Relaxed point defects in CuLiGa2O4 (P-3m1)

Each is one defect in a periodic cell, named by the atoms that it adds and removes. Nearby atoms may have rearranged, and its site needn't be the most stable one. Unless it was free, the lattice is the bulk crystal's, which may come from another functional.

Zn in place of one Ga atom (Cu12Ga23Li12O48Zn, charge -1), relaxed in r2SCAN:
96
Lattice="8.8046 5.0833 0 0 10.1666 0 0 0 10.5274" pbc="T T T"
Cu 4.401 2.54 0.004
Cu 0 5.089 0
Cu 2.934 5.084 0.004
Cu 5.865 5.078 -0.001
Cu 1.467 7.627 0.005
Cu 4.403 7.624 0.005
Cu 2.941 10.164 0
Cu 5.871 10.166 0.005
Cu 7.336 12.709 0.005
O 1.55 2.588 1.83
O 5.855 5.073 1.85
O 7.255 7.671 1.83
O 0.001 10.071 1.831
O 2.95 10.157 1.85
O 0.001 5.099 1.85
O 2.935 5.09 1.861
O 1.474 7.621 1.861
O 4.397 7.619 1.861
O 5.871 10.173 1.861
O 4.409 12.703 1.86
O 7.331 12.704 1.861
Zn 0 1.693 2.832
Ga 2.919 1.688 2.877
Ga 1.455 4.223 2.879
Ga 4.396 4.232 2.876
Ga 7.341 4.253 2.878
Ga 0 6.784 2.878
Ga 2.934 6.777 2.878
Ga 5.887 6.771 2.878
Ga 1.464 9.336 2.879
Ga 4.408 9.315 2.877
Ga 7.35 9.307 2.878
Ga 5.87 11.86 2.878
O 2.942 3.392 3.968
O -0.001 3.48 3.991
O 1.47 5.943 3.957
O 4.388 5.927 3.956
O 7.255 5.883 3.992
O 2.944 8.462 3.957
O 5.862 8.476 3.968
O 1.548 10.968 3.991
O 4.415 11.01 3.956
O 7.333 11.026 3.957
O 5.859 13.545 3.956
O 8.804 13.547 3.97
Li 1.437 2.513 5.202
Li 4.393 2.538 5.244
Li 0.002 5.075 5.236
Li 2.925 5.077 5.245
Li 5.872 5.085 5.234
Li 8.8 5.109 5.207
Li 1.467 7.632 5.246
Li 4.408 7.619 5.245
Li 7.364 7.608 5.203
Li 2.931 10.168 5.234
Li 5.878 10.164 5.245
Li 7.336 12.715 5.245
O 0 1.695 6.57
O 1.47 4.243 6.583
O 4.401 4.236 6.582
O 0 6.781 6.584
O 2.935 6.778 6.582
O 5.865 6.778 6.583
O 1.471 9.315 6.583
O 4.404 9.319 6.583
O 7.335 9.324 6.583
O 2.94 11.861 6.582
O 5.87 11.861 6.582
O 7.335 14.399 6.582
Ga 1.466 0.848 7.643
Ga 0 3.389 7.643
Ga 2.931 3.388 7.647
Ga 7.337 5.931 7.643
Ga -0.001 8.475 7.649
Ga 5.872 8.472 7.648
Ga 5.869 3.389 7.652
Ga 1.467 5.932 7.654
Ga 4.402 5.932 7.653
Ga 2.935 8.472 7.653
Ga 4.402 11.014 7.652
Ga 7.337 11.015 7.653
O 1.465 2.542 8.665
O 4.401 2.544 8.672
O 2.935 5.084 8.673
O 5.87 5.084 8.67
O 8.803 5.086 8.666
O 1.466 7.626 8.674
O 4.402 7.627 8.674
O 7.338 7.625 8.666
O 2.933 10.168 8.67
O 5.868 10.167 8.673
O 8.803 10.166 8.671
O 7.336 12.709 8.673
Cu 1.506 2.564 10.523
Cu 7.299 7.646 10.524
Cu 8.803 15.206 10.524
